Relaxed point defects in SrCu2GeS4 (I-42m)

Each is one defect in a periodic cell, named by the atoms that it adds and removes. Nearby atoms may have rearranged, and its site needn't be the most stable one. Unless it was free, the lattice is the bulk crystal's, which may come from another functional.

One S vacancy (Cu12Ge6S23Sr6, charge -2), loosely relaxed in r2SCAN:
47
Lattice="-6.267 0 8.3037 -6.267 0 -8.3037 -3.1335 -9.4005 -4.1518" pbc="T T T"
S -8.03 -5.259 -10.378
Ge -9.299 -9.283 -8.411
Sr -6.278 -6.117 -8.277
S -8.05 -8.137 -7.003
S -8.114 -1.653 -6.849
Cu -6.469 -3.186 -6.504
Cu -9.582 -6.161 -6.128
S -4.792 -0.914 -5.671
S -7.636 -5.051 -5.607
S -5.005 -7.529 -5.459
S -11.198 -7.556 -5.428
Ge -6.387 -6.266 -4.228
Sr -3.173 -3.207 -4.194
Sr -9.472 -3.139 -4.233
Sr -15.549 -9.36 -4.11
Ge -12.864 -6.639 -3.796
S -7.451 -1.265 -3.063
S -5.287 -4.808 -3.005
S -7.626 -7.498 -2.876
S -11.265 -5.081 -2.846
Cu -12.941 -3.474 -2.503
Cu -9.285 -5.995 -2.2
Cu -6.286 -2.954 -2.065
Cu -3.131 -0.114 -2.116
Cu -6.311 -9.252 -1.953
Cu -3.767 -6.049 -1.99
Cu -9.152 -0.005 -1.963
S -4.27 -1.999 -1.362
S -4.449 -7.996 -1.298
S -10.463 -1.751 -1.327
S -10.625 -8.023 -1.139
S -8.023 -4.351 -1.148
Sr -6.163 -0.065 -0.2
Ge -2.784 -3.316 -0.009
Ge -9.351 -3.047 0.053
Sr -6.243 -6.25 0.386
S -8.137 -8.219 1.445
S -10.739 -4.203 1.38
S -4.428 -4.25 1.424
S -7.986 -1.859 1.37
Cu -6.333 -3.237 2.138
Cu -9.378 -6.346 2.306
Cu -9.035 -0.069 2.371
S -5.001 -1.169 2.82
S -7.544 -5.137 2.884
Ge -6.251 -0.02 4.228
S -7.48 -1.382 5.536

One Sr vacancy (Cu12Ge6S24Sr5, charge -2), relaxed in r2SCAN:
47
Lattice="-6.267 0 8.3037 -6.267 0 -8.3037 -3.1335 -9.4005 -4.1518" pbc="T T T"
S -8.12 -4.392 -9.602
S -10.655 -8.108 -9.51
S -8.064 -1.811 -6.989
S -8.129 -8.153 -6.899
Cu -12.643 -9.364 -6.193
Cu -9.392 -6.264 -6.217
Cu -6.229 -3.04 -6.217
S -4.928 -7.559 -5.469
S -11.284 -7.538 -5.454
S -7.498 -4.984 -5.465
S -4.963 -1.288 -5.33
Ge -6.221 -6.31 -4.2
Sr -9.404 -3.088 -4.16
Ge -12.578 -6.309 -4.113
Ge -6.263 -0.004 -4.09
S -13.877 -7.564 -2.859
S -7.521 -7.539 -2.864
S -11.3 -4.981 -2.85
S -5.023 -5.027 -2.806
S -7.541 -1.253 -2.756
Cu -6.157 -9.361 -2.116
Cu -9.404 -6.259 -2.087
Cu -3.127 -6.302 -2.054
Cu -12.568 -3.04 -2.091
Cu -6.253 -3.129 -2.049
Cu -3.007 -0.006 -2.043
S -10.674 -8.15 -1.416
S -8.163 -4.386 -1.343
S -4.348 -1.877 -1.314
S -10.733 -1.811 -1.325
Ge -9.47 -3.093 -0.062
Sr -12.531 -6.324 -0.009
Sr -6.269 -6.236 -0.007
Sr -6.268 -0.031 -0.006
Ge -3.064 -3.091 0.053
S -8.142 -8.111 1.188
S -10.683 -4.394 1.286
S -4.371 -4.39 1.329
S -8.184 -1.875 1.297
Cu -9.397 -6.307 2.034
Cu -6.284 -3.131 2.036
Cu -9.524 -0.007 2.037
S -4.993 -1.252 2.74
S -7.51 -5.031 2.792
Sr -9.4 -3.221 4.143
Ge -6.271 -0.003 4.073
S -7.565 -1.291 5.317

One Sr vacancy (Cu12Ge6S24Sr5, charge -1, atomic moments summing to 0.9 μB), relaxed in r2SCAN:
47
Lattice="-6.267 0 8.3037 -6.267 0 -8.3037 -3.1335 -9.4005 -4.1518" pbc="T T T"
S -8.122 -4.392 -9.621
S -10.654 -8.107 -9.513
S -8.056 -1.817 -6.998
S -8.132 -8.153 -6.888
Cu -12.654 -9.376 -6.184
Cu -9.39 -6.259 -6.211
Cu -6.223 -3.042 -6.226
S -4.938 -7.559 -5.486
S -11.297 -7.537 -5.472
S -7.498 -4.983 -5.463
S -4.97 -1.283 -5.337
Ge -6.221 -6.307 -4.202
Sr -9.404 -3.095 -4.159
Ge -12.577 -6.304 -4.114
Ge -6.264 -0.004 -4.085
S -7.509 -7.538 -2.853
S -13.866 -7.561 -2.842
S -11.301 -4.984 -2.847
S -5.024 -5.023 -2.81
S -7.547 -1.253 -2.755
Cu -6.143 -9.371 -2.123
Cu -9.408 -6.259 -2.088
Cu -3.134 -6.308 -2.08
Cu -12.566 -3.039 -2.09
Cu -6.254 -3.127 -2.048
Cu -3.01 -0.016 -2.045
S -10.672 -8.152 -1.424
S -8.166 -4.388 -1.351
S -4.351 -1.88 -1.309
S -10.748 -1.811 -1.304
Ge -9.465 -3.097 -0.06
Sr -12.53 -6.317 -0.01
Sr -6.271 -6.219 -0.007
Ge -3.066 -3.101 0.05
Sr -6.271 -0.028 -0.007
S -8.144 -8.109 1.198
S -10.678 -4.397 1.292
S -4.372 -4.392 1.335
S -8.181 -1.878 1.297
Cu -6.283 -3.129 2.043
Cu -9.523 -0.013 2.032
Cu -9.394 -6.306 2.068
S -4.985 -1.25 2.735
S -7.509 -5.024 2.8
Sr -9.398 -3.214 4.139
Ge -6.266 0 4.069
S -7.559 -1.286 5.314

One Cu vacancy (Cu11Ge6S24Sr6, charge -1), relaxed in r2SCAN:
47
Lattice="-6.267 0 8.3037 -6.267 0 -8.3037 -3.1335 -9.4005 -4.1518" pbc="T T T"
Sr -9.42 -9.358 -12.362
S -8.051 -4.312 -9.708
S -8.164 -8.136 -7.032
S -8.154 -1.904 -6.974
Cu -9.406 -6.254 -6.259
Cu -12.527 -9.364 -6.214
Cu -6.267 -9.333 -6.227
Cu -6.276 -3.124 -6.203
S -11.239 -7.507 -5.494
S -7.54 -5.026 -5.516
S -4.995 -1.299 -5.453
S -4.998 -7.495 -5.436
Sr -9.381 -3.15 -4.167
Ge -6.305 -0.005 -4.2
Ge -12.521 -6.312 -4.115
Ge -6.273 -6.223 -4.124
Sr -3.12 -3.178 -4.073
S -13.698 -7.62 -2.789
S -7.549 -7.528 -2.849
S -11.261 -4.995 -2.837
S -5.115 -4.913 -2.784
S -7.548 -1.247 -2.815
Cu -6.329 -3.085 -2.18
Cu -9.395 -6.254 -2.092
Cu -12.499 -3.033 -1.938
S -4.453 -8.214 -1.387
S -10.609 -8.125 -1.336
S -8.178 -4.396 -1.309
S -10.653 -1.826 -1.278
S -4.363 -1.834 -1.347
Sr -12.569 -6.274 -0.09
Sr -6.234 -6.286 -0.097
Ge -3.088 -3.143 -0.067
Ge -9.381 -9.38 0.007
Ge -9.422 -3.149 0.028
Sr -6.276 -0.018 -0.003
S -4.395 -4.403 1.24
S -8.118 -8.118 1.328
S -10.69 -4.418 1.332
S -8.122 -1.919 1.357
Cu -9.327 -0.049 1.954
Cu -9.401 -6.261 2.088
Cu -6.232 -3.197 2.096
Cu -3.167 -0.041 2.171
S -5.008 -1.285 2.837
S -7.518 -5.037 2.867
S -7.541 -1.189 5.48

One Ge vacancy (Cu12Ge5S24Sr6, charge -4), loosely relaxed in r2SCAN:
47
Lattice="-6.267 0 8.3037 -6.267 0 -8.3037 -3.1335 -9.4005 -4.1518" pbc="T T T"
S -8.108 -4.467 -9.581
Sr -6.3 -6.362 -8.16
Sr -6.26 -0.005 -7.798
S -8.105 -8.121 -6.947
S -8.241 -1.924 -6.893
Cu -9.351 -6.329 -6.396
Cu -6.29 -9.315 -6.275
Cu -6.21 -3.025 -5.988
S -11.367 -7.462 -5.567
S -7.426 -4.912 -5.498
S -4.951 -1.244 -5.497
S -4.863 -7.533 -5.333
Ge -6.268 -6.266 -4.154
Ge -12.536 -6.226 -4.155
Sr -3.248 -3.064 -4.237
Sr -9.286 -3.061 -4.077
S -7.678 -7.526 -2.977
S -11.252 -4.946 -2.883
S -5.107 -4.912 -2.812
S -7.587 -1.239 -2.823
S -13.707 -7.46 -2.743
Cu -6.353 -3.037 -2.334
Cu -9.393 -0.064 -2.159
Cu -9.508 -6.332 -2.092
Cu -6.241 -9.311 -2.023
Cu -12.593 -3.125 -1.97
Cu -3.197 -6.316 -1.936
S -4.428 -8.116 -1.363
S -8.234 -4.492 -1.352
S -4.292 -1.929 -1.418
S -10.693 -8.18 -1.3
S -10.789 -1.892 -1.176
Sr -6.272 -0.004 -0.513
Sr -6.231 -6.37 -0.152
Ge -9.398 -3.17 0.001
Ge -3.13 -3.171 -0.005
S -8 -1.892 1.17
S -8.113 -8.177 1.295
S -10.563 -4.496 1.345
S -4.419 -4.473 1.262
Cu -6.193 -3.125 1.955
Cu -9.297 -6.335 2.096
Cu -9.412 -0.063 2.159
S -4.961 -1.264 2.83
S -7.544 -4.945 2.872
Ge -6.265 -0.04 4.146
S -7.565 -1.267 5.461

One Ge vacancy (Cu12Ge5S24Sr6, charge -3, atomic moments summing to 0.8 μB), loosely relaxed in r2SCAN:
47
Lattice="-6.267 0 8.3037 -6.267 0 -8.3037 -3.1335 -9.4005 -4.1518" pbc="T T T"
S -8.123 -4.467 -9.594
Sr -6.301 -6.371 -8.189
Sr -6.249 -0.013 -7.883
S -8.111 -8.141 -6.91
S -8.227 -1.918 -6.913
Cu -9.295 -6.3 -6.392
Cu -6.262 -9.282 -6.236
Cu -6.145 -3.043 -6.084
S -11.352 -7.474 -5.569
S -7.423 -4.897 -5.495
S -4.962 -1.218 -5.529
S -4.86 -7.523 -5.345
Ge -6.263 -6.261 -4.162
Ge -12.534 -6.244 -4.156
Sr -3.243 -3.047 -4.247
Sr -9.295 -3.041 -4.077
S -7.667 -7.508 -2.962
S -11.248 -4.956 -2.894
S -5.112 -4.912 -2.807
S -7.571 -1.214 -2.793
S -13.717 -7.469 -2.739
Cu -6.406 -3.049 -2.237
Cu -6.278 -9.272 -2.074
Cu -9.498 -6.313 -2.087
Cu -9.415 -0.109 -2.115
Cu -12.59 -3.145 -2.033
Cu -3.245 -6.301 -1.919
S -4.428 -8.14 -1.396
S -4.309 -1.928 -1.404
S -10.688 -8.182 -1.308
S -8.215 -4.477 -1.335
S -10.778 -1.909 -1.211
Sr -6.28 -0.012 -0.426
Sr -6.233 -6.372 -0.11
Ge -9.397 -3.16 0.003
Ge -3.134 -3.172 -0.002
S -8.013 -1.901 1.202
S -8.114 -8.187 1.305
S -10.579 -4.495 1.318
S -4.412 -4.47 1.281
Cu -6.212 -3.149 2.02
Cu -9.302 -6.323 2.083
Cu -9.385 -0.1 2.114
S -4.967 -1.262 2.818
S -7.553 -4.959 2.886
Ge -6.265 -0.039 4.144
S -7.566 -1.259 5.469

One interstitial S atom (Cu12Ge6S25Sr6, charge -2), loosely relaxed in r2SCAN:
49
Lattice="-6.267 0 8.3037 -6.267 0 -8.3037 -3.1335 -9.4005 -4.1518" pbc="T T T"
S -7.918 -4.336 -9.575
Sr -6.276 -6.423 -8.283
S -8.268 -8.18 -7.022
S -8.108 -1.773 -6.999
Cu -9.365 -6.233 -6.387
Cu -6.361 -3.094 -6.151
Cu -6.325 -9.309 -6.135
S -11.169 -7.586 -5.538
S -5.111 -7.494 -5.5
S -7.614 -4.966 -5.437
S -5.115 -1.289 -5.388
Ge -12.42 -6.29 -4.278
Sr -3.152 -3.105 -4.167
S -8.903 -0.04 -4.163
Ge -6.577 -0.026 -4.159
Ge -6.331 -6.23 -4.135
Sr -9.308 -2.919 -4.09
S -13.582 -7.606 -2.966
S -11.239 -4.931 -2.989
S -5.004 -4.984 -2.876
S -7.558 -7.54 -2.829
Cu -5.909 -9.052 -2.262
S -7.132 -1.628 -2.345
Cu -12.487 -3.058 -2.191
Cu -6.615 -3.717 -2.091
Cu -9.653 -6.356 -1.996
Cu -2.58 -6.144 -2.026
Cu -8.997 -0.318 -1.885
S -3.934 -7.839 -1.726
S -10.741 -8.262 -1.416
S -10.63 -1.886 -1.351
S -4.171 -1.846 -1.379
S -8.308 -4.734 -1.091
Sr -6.101 -6.543 -0.082
Ge -9.493 -3.218 0.02
Ge -3.033 -3.093 -0.013
Sr -6.191 -0.171 0.033
S -4.383 -4.413 1.186
S -8.376 -7.996 1.275
S -10.84 -4.383 1.328
S -8.252 -1.966 1.341
Cu -9.574 -6.192 1.926
Cu -9.554 -0.163 2.03
Cu -6.36 -3.277 2.194
S -5.19 -1.445 2.745
S -7.563 -5.089 2.786
Sr -9.367 -9.324 4.029
Ge -6.278 -0.036 4.092
S -7.545 -1.235 5.45

One interstitial S atom (Cu12Ge6S25Sr6, charge -1, atomic moments summing to 0.8 μB), loosely relaxed in r2SCAN:
49
Lattice="-6.267 0 8.3037 -6.267 0 -8.3037 -3.1335 -9.4005 -4.1518" pbc="T T T"
S -7.967 -4.349 -9.6
Sr -6.276 -6.38 -8.276
S -8.267 -8.162 -7.03
S -8.098 -1.816 -7.02
Cu -9.384 -6.245 -6.347
Cu -6.355 -3.12 -6.165
Cu -6.305 -9.302 -6.127
S -11.193 -7.584 -5.49
S -5.085 -7.486 -5.498
S -7.608 -4.982 -5.418
S -5.096 -1.305 -5.401
Ge -12.46 -6.276 -4.249
S -8.803 -0.032 -4.162
Ge -6.501 -0.042 -4.161
Ge -6.311 -6.24 -4.126
Sr -9.331 -2.945 -4.133
S -11.262 -4.925 -2.974
S -13.635 -7.592 -2.93
S -5.007 -4.962 -2.863
S -7.538 -7.533 -2.801
S -7.141 -1.602 -2.342
Cu -5.934 -9.118 -2.241
Cu -12.508 -3.06 -2.195
Cu -2.703 -6.143 -2.101
Cu -6.648 -3.7 -2.101
Cu -9.675 -6.337 -1.993
Cu -9.009 -0.299 -1.913
S -3.968 -7.909 -1.792
S -10.752 -8.247 -1.401
S -10.616 -1.915 -1.373
S -4.198 -1.821 -1.375
S -8.306 -4.744 -1.082
Sr -6.099 -6.514 -0.054
Ge -9.478 -3.221 0.028
Ge -3.067 -3.102 -0.028
Sr -6.182 -0.135 0.061
S -4.382 -4.41 1.217
S -8.335 -8.032 1.287
S -10.814 -4.382 1.347
S -8.228 -1.948 1.322
Cu -9.527 -6.206 1.935
Cu -9.532 -0.152 2.053
Cu -6.338 -3.255 2.156
S -5.169 -1.404 2.734
S -7.556 -5.074 2.77
Sr -9.354 -9.362 3.984
Sr -9.4 -3.105 4.134
Ge -6.282 -0.029 4.095
S -7.544 -1.23 5.456

One interstitial Sr atom (Cu12Ge6S24Sr7, charge +2), loosely relaxed in r2SCAN:
49
Lattice="-6.267 0 8.3037 -6.267 0 -8.3037 -3.1335 -9.4005 -4.1518" pbc="T T T"
Cu -8.81 -6.254 -10.112
S -7.986 -4.306 -9.541
S -10.285 -7.735 -9.391
Ge -9.206 -9.331 -8.241
S -8.069 -1.806 -6.888
S -7.998 -8.179 -6.793
Cu -9.157 -6.258 -6.353
Cu -6.053 -9.214 -6.189
Cu -6.161 -3.128 -6.074
Cu -12.587 -9.349 -5.983
S -11.291 -7.48 -5.622
S -4.937 -1.225 -5.471
S -7.348 -5.026 -5.427
S -4.781 -7.472 -5.322
Sr -9.531 -9.354 -4.23
Ge -12.539 -6.307 -4.206
Sr -9.449 -3.467 -4.097
Ge -6.101 -6.225 -4.033
Sr -3.179 -3.131 -4.045
S -13.733 -7.654 -2.948
S -7.385 -7.682 -2.893
S -7.519 -1.248 -2.92
S -11.383 -5.092 -2.774
S -5.064 -4.867 -2.617
Cu -6.639 -3.249 -2.448
Cu -12.511 -3.098 -2.107
Cu -9.522 -6.347 -1.982
S -10.606 -1.912 -1.526
S -10.655 -8.235 -1.424
S -8.249 -4.548 -1.393
S -4.231 -1.724 -1.111
Sr -6.205 -9.394 -0.792
Ge -9.47 -3.197 -0.109
Sr -12.406 -0.125 -0.058
Sr -12.431 -6.325 0.05
Sr -6.199 -5.934 0.149
Ge -3.044 -3.153 0.121
Cu -3.303 -0.203 0.371
S -8.109 -8.157 1.132
S -8.211 -1.865 1.106
S -10.652 -4.384 1.314
S -4.189 -4.431 1.489
Cu -9.363 -6.289 1.985
Cu -9.373 -0.063 1.953
Cu -6.772 -3.11 2.294
S -7.625 -5.05 2.848
S -5.246 -1.617 2.894
Ge -6.346 -0.101 4.104
S -7.571 -1.226 5.526

One interstitial Cu atom (Cu13Ge6S24Sr6, charge +1), relaxed in r2SCAN:
49
Lattice="-6.267 0 8.3037 -6.267 0 -8.3037 -3.1335 -9.4005 -4.1518" pbc="T T T"
S -8.134 -4.311 -9.561
Ge -9.407 -9.308 -8.411
Sr -6.32 -6.283 -8.306
S -8.243 -8.089 -6.952
Cu -9.783 -6.426 -6.516
Cu -6.293 -9.314 -6.112
Cu -5.431 -3.375 -6.037
S -5.038 -7.409 -5.572
S -7.344 -4.626 -5.549
S -4.898 -1.223 -5.509
S -11.332 -7.66 -5.409
Cu -7.331 -2.284 -5.238
Ge -6.224 -6.071 -4.24
Sr -9.363 -9.384 -4.056
Ge -12.565 -6.329 -4.112
Sr -9.747 -3.281 -4.046
S -7.587 -1.325 -3.135
S -7.578 -7.323 -2.96
S -4.921 -4.923 -2.87
S -13.862 -7.539 -2.799
S -11.408 -5.085 -2.667
Cu -6.463 -9.159 -2.224
Cu -6.2 -3.016 -2.223
Cu -9.359 -0.078 -2.152
Cu -12.437 -9.324 -2.094
Cu -9.416 -6.174 -2.106
Cu -3.097 -6.172 -2.052
Cu -12.572 -3.062 -1.99
S -8.067 -4.273 -1.515
S -4.393 -8.046 -1.419
S -4.42 -1.807 -1.356
S -10.62 -8.087 -1.336
S -10.659 -1.863 -1.321
Sr -6.311 -6.168 -0.115
Ge -9.289 -3.109 -0.094
Ge -9.398 -9.368 -0.008
Ge -3.177 -3.059 0.019
S -10.404 -4.626 1.064
S -8.045 -8.146 1.249
S -2.077 -1.547 1.224
S -8.131 -1.873 1.335
S -4.383 -4.387 1.362
Cu -9.227 -6.351 2.003
Cu -6.272 -3.117 2.089
S -5.031 -1.23 2.808
S -7.463 -5.01 2.851
Sr -9.406 -9.316 4.048
Sr -9.229 -3.084 4.242
S -7.502 -1.152 5.561

One interstitial Ge atom (Cu12Ge7S24Sr6, charge +2), loosely relaxed in r2SCAN:
49
Lattice="-6.267 0 8.3037 -6.267 0 -8.3037 -3.1335 -9.4005 -4.1518" pbc="T T T"
S -10.466 -8.013 -9.475
S -8.041 -4.314 -9.55
Sr -6.295 -0.077 -8.259
S -8.184 -1.847 -6.879
S -8.063 -8.163 -6.846
Cu -9.263 -6.254 -6.28
Cu -6.211 -9.399 -6.141
Cu -6.178 -3.155 -6.116
Cu -12.83 -9.163 -6.015
S -11.329 -7.506 -5.522
S -4.899 -7.533 -5.457
S -7.394 -5.034 -5.459
S -4.92 -1.265 -5.548
Ge -9.128 -0.007 -4.261
Sr -9.495 -9.354 -4.203
Ge -12.601 -6.271 -4.162
Sr -9.393 -3.358 -4.154
Ge -6.155 -6.31 -4.119
Ge -6.036 -0.01 -4.128
S -7.371 -1.371 -2.939
S -13.84 -7.553 -2.846
S -7.486 -7.562 -2.807
S -11.339 -5.049 -2.806
S -4.91 -5.047 -2.767
Cu -12.498 -9.395 -2.133
Cu -9.409 -6.266 -2.092
Cu -6.118 -3.192 -2.071
Cu -12.477 -3.099 -2.098
Cu -2.973 -6.136 -2.028
S -8.136 -4.369 -1.453
S -10.646 -8.168 -1.435
S -10.607 -1.805 -1.427
S -4.393 -1.855 -1.209
Ge -9.376 -3.111 -0.092
Sr -12.502 -6.319 -0.019
Sr -6.264 -6.074 -0.005
Ge -3.121 -3.151 0.076
S -8.249 -7.995 1.175
S -10.697 -4.348 1.193
S -8.12 -1.893 1.251
S -4.342 -4.431 1.418
Cu -3.554 -0.247 1.699
Cu -9.489 -6.16 1.989
Cu -6.369 -3.231 2.08
S -7.601 -5.027 2.802
S -5.144 -1.458 2.901
Ge -6.361 -0.021 4.122
Sr -9.365 -3.119 4.175
S -7.536 -1.24 5.534

One interstitial Ge atom (Cu12Ge7S24Sr6, charge +1, atomic moments summing to 0.6 μB), relaxed in r2SCAN:
49
Lattice="-6.267 0 8.3037 -6.267 0 -8.3037 -3.1335 -9.4005 -4.1518" pbc="T T T"
S -8.033 -4.325 -9.592
S -10.372 -8.05 -9.498
S -8.135 -1.876 -6.964
S -8.034 -8.143 -6.836
Cu -9.3 -6.252 -6.227
Cu -6.26 -3.132 -6.207
Cu -6.209 -9.396 -6.134
Cu -12.896 -8.961 -6.133
S -4.867 -1.283 -5.566
S -11.274 -7.488 -5.445
S -4.943 -7.523 -5.392
S -7.419 -5.048 -5.405
Sr -9.424 -9.389 -4.16
Sr -9.394 -3.24 -4.2
Ge -12.573 -6.239 -4.147
Ge -8.909 -0.019 -4.148
Ge -5.946 -0.027 -4.131
Ge -6.205 -6.344 -4.043
S -13.826 -7.538 -2.866
S -7.252 -1.395 -2.914
S -11.317 -4.995 -2.804
S -7.457 -7.629 -2.695
S -4.915 -5.087 -2.729
Cu -12.491 -9.399 -2.196
Cu -9.406 -6.273 -2.076
Cu -6.14 -3.271 -2.055
Cu -12.464 -3.051 -2.122
Cu -2.957 -6.15 -2.022
S -10.556 -1.734 -1.531
S -10.682 -8.156 -1.446
S -8.144 -4.398 -1.437
S -4.391 -1.897 -1.255
Ge -9.395 -3.069 -0.157
Sr -12.501 -6.313 -0.023
Sr -6.284 -6.206 0.046
Ge -3.113 -3.165 0.034
Sr -12.528 -0.058 -0.015
S -8.437 -7.929 1.241
S -10.738 -4.29 1.15
S -8.127 -1.89 1.188
S -4.349 -4.429 1.38
Cu -3.517 -0.346 1.941
Cu -9.618 -6.077 2.013
Cu -6.427 -3.272 2.04
S -7.608 -5.058 2.781
S -5.26 -1.492 2.874
Ge -6.39 -0.011 4.117
Sr -9.378 -3.161 4.177
S -7.585 -1.247 5.51

S in place of one Sr atom (Cu12Ge6S25Sr5, charge -2), loosely relaxed in r2SCAN:
48
Lattice="-6.267 0 8.3037 -6.267 0 -8.3037 -3.1335 -9.4005 -4.1518" pbc="T T T"
S -8.206 -4.515 -9.708
S -10.782 -7.988 -9.268
Sr -6.314 -6.349 -8.324
Ge -9.441 -9.343 -8.167
S -7.921 -2.216 -6.941
S -8.231 -8.062 -6.839
Cu -9.543 -6.264 -6.276
Cu -5.958 -3.11 -6.219
Cu -12.609 -9.381 -6.113
S -5.012 -7.418 -5.672
S -7.562 -4.899 -5.55
S -11.326 -7.569 -5.361
S -4.996 -1.23 -5.282
Ge -6.301 -6.235 -4.309
Sr -3.177 -3.235 -4.163
Ge -12.634 -6.346 -4.056
Sr -9.417 -3.087 -4.09
S -7.701 -7.351 -2.994
S -5.078 -5.05 -2.862
S -13.911 -7.625 -2.807
S -11.327 -4.997 -2.811
S -7.534 -1.278 -2.724
Cu -6.294 -8.929 -2.213
Cu -12.291 -3.038 -2.221
Cu -9.461 -6.171 -2.096
Cu -6.181 -3.127 -2.111
Cu -12.628 -9.399 -2.045
Cu -3.21 -6.413 -1.998
Cu -2.239 -0.351 -1.659
S -10.628 -8.148 -1.401
S -8.199 -4.294 -1.379
S -4.266 -1.885 -1.366
S -10.767 -1.707 -1.14
Sr -6.227 -0.059 -0.052
Sr -6.43 -6.148 0.04
Ge -3.131 -3.262 -0.049
Ge -9.447 -3.044 -0.016
S -1.633 -0.357 0.472
S -8.13 -8.151 1.237
S -10.595 -4.456 1.261
S -4.473 -4.398 1.328
S -8.155 -1.864 1.38
Cu -6.237 -3.02 1.962
Cu -9.308 -6.343 2.145
S -4.791 -1.143 2.649
S -7.515 -5.04 2.85
Ge -6.153 -0.004 4.002
S -7.372 -1.489 5.115

S in place of one Sr atom (Cu12Ge6S25Sr5, charge -1, atomic moments summing to 0.8 μB), loosely relaxed in r2SCAN:
48
Lattice="-6.267 0 8.3037 -6.267 0 -8.3037 -3.1335 -9.4005 -4.1518" pbc="T T T"
S -10.764 -7.999 -9.292
Sr -6.318 -6.341 -8.352
Ge -9.431 -9.367 -8.166
S -7.877 -2.214 -7.041
S -8.23 -8.068 -6.847
Cu -9.553 -6.276 -6.29
Cu -5.957 -3.12 -6.231
Cu -12.641 -9.376 -6.046
S -5.014 -7.405 -5.68
S -7.553 -4.897 -5.574
S -11.324 -7.561 -5.374
S -5.004 -1.233 -5.306
Ge -6.305 -6.218 -4.31
Sr -3.165 -3.217 -4.175
Ge -12.626 -6.34 -4.06
Sr -9.413 -3.104 -4.085
S -7.671 -7.374 -2.99
S -5.071 -5.045 -2.876
S -13.9 -7.625 -2.813
S -11.324 -4.998 -2.804
S -7.549 -1.268 -2.713
Cu -6.264 -8.949 -2.156
Cu -12.279 -3.033 -2.215
Cu -9.452 -6.194 -2.121
Cu -6.196 -3.122 -2.142
Cu -3.217 -6.428 -2.041
Cu -2.323 -0.289 -1.634
S -10.627 -8.156 -1.404
S -1.968 -4.533 -1.435
S -8.188 -4.312 -1.387
S -4.282 -1.877 -1.363
S -10.767 -1.724 -1.113
Ge -9.297 -9.394 -0.121
Ge -3.147 -3.277 -0.079
Ge -9.427 -3.064 -0.01
Sr -6.257 -0.052 -0.039
Sr -6.411 -6.141 0.062
S -1.64 -0.323 0.482
S -8.128 -8.141 1.257
S -10.59 -4.469 1.269
S -4.453 -4.382 1.348
S -8.15 -1.874 1.392
Cu -6.236 -3.03 1.974
Cu -9.307 -6.333 2.145
Cu -9.494 -0.009 2.099
S -4.8 -1.147 2.681
S -7.503 -5.029 2.849
S -7.381 -1.464 5.186

S in place of one Sr atom (Cu12Ge6S25Sr5, charge -3, atomic moments summing to 0.7 μB), loosely relaxed in r2SCAN:
48
Lattice="-6.267 0 8.3037 -6.267 0 -8.3037 -3.1335 -9.4005 -4.1518" pbc="T T T"
S -10.804 -7.95 -9.286
Sr -6.377 -6.305 -8.319
Ge -9.473 -9.324 -8.186
S -8.317 -8.002 -6.85
S -7.745 -2.224 -6.689
Cu -9.685 -6.273 -6.324
Cu -5.743 -3.029 -6.202
S -5.035 -7.529 -5.71
S -7.525 -4.961 -5.628
S -11.4 -7.596 -5.326
S -4.873 -1.144 -5.216
Ge -6.314 -6.306 -4.369
Sr -9.408 -3.155 -4.262
Ge -12.669 -6.335 -4.023
Sr -3.181 -3.234 -4.032
S -7.729 -7.401 -3.052
S -5.125 -5.111 -2.905
S -11.301 -4.997 -2.829
S -7.662 -1.252 -2.815
S -13.918 -7.583 -2.728
Cu -6.264 -8.937 -2.246
Cu -6.263 -3.147 -2.213
Cu -12.176 -3.024 -2.212
Cu -9.434 -6.178 -2.126
Cu -12.543 -9.34 -1.974
Cu -9.518 -0.041 -1.972
Cu -3.23 -6.315 -1.919
S -4.443 -1.869 -1.615
Cu -2.191 -0.494 -1.574
S -10.628 -8.129 -1.373
S -1.963 -4.441 -1.382
S -8.195 -4.285 -1.421
S -10.802 -1.689 -1.003
Sr -6.249 -0.099 -0.146
Ge -9.426 -3.061 -0.002
Ge -3.116 -3.018 -0.031
Sr -6.4 -6.09 0.088
S -1.546 -0.42 0.542
S -8.091 -8.156 1.207
S -10.558 -4.506 1.255
S -4.477 -4.366 1.372
S -8.127 -1.888 1.394
Cu -6.241 -3.045 1.939
Cu -9.345 -6.43 2.159
S -4.787 -1.11 2.61
S -7.601 -5.079 2.897
Ge -6.136 -0.004 3.992
S -7.307 -1.516 5.12

S in place of one Cu atom (Cu11Ge6S25Sr6, charge +1), loosely relaxed in r2SCAN:
48
Lattice="-6.267 0 8.3037 -6.267 0 -8.3037 -3.1335 -9.4005 -4.1518" pbc="T T T"
S -7.993 -4.195 -9.699
Ge -9.33 -9.398 -8.358
S -8.16 -8.065 -7.043
S -8.172 -1.835 -7.02
Cu -6.317 -9.329 -6.294
Cu -12.522 -9.294 -6.217
Cu -9.348 -6.192 -6.247
Cu -6.227 -3.131 -6.172
S -11.219 -7.457 -5.489
S -5.018 -7.5 -5.47
S -4.971 -1.305 -5.495
S -7.485 -4.956 -5.427
Sr -9.463 -9.371 -4.121
Ge -12.504 -6.324 -4.066
Ge -6.3 -6.31 -4.144
Sr -9.432 -3.156 -4.14
Sr -3.12 -3.156 -4.076
S -7.635 -1.122 -2.958
S -13.556 -7.786 -2.767
S -7.547 -7.556 -2.795
S -11.268 -5.003 -2.776
S -5.092 -5.116 -2.572
S -3.5 -6.5 -2.237
Cu -9.385 -6.228 -2.159
Cu -12.479 -2.91 -1.96
Cu -6.459 -2.793 -1.87
S -4.489 -8.274 -1.505
S -4.449 -1.849 -1.375
S -10.566 -8.113 -1.332
S -8.06 -4.355 -1.349
S -10.568 -1.836 -1.347
Sr -12.528 -6.24 -0.118
Ge -3.117 -3.115 -0.067
Ge -9.395 -9.392 0.016
Ge -9.377 -3.152 -0.003
Sr -6.302 -6.291 0.103
S -10.654 -4.421 1.293
S -4.353 -4.408 1.264
S -8.048 -1.987 1.339
S -8.158 -8.146 1.383
Cu -3.397 -0.19 1.879
Cu -9.147 -0.152 2.03
Cu -9.417 -6.251 2.089
Cu -6.228 -3.292 2.122
S -7.546 -5.065 2.941
S -5.076 -1.362 2.875
Sr -9.36 -9.388 4.104
S -7.596 -1.164 5.475
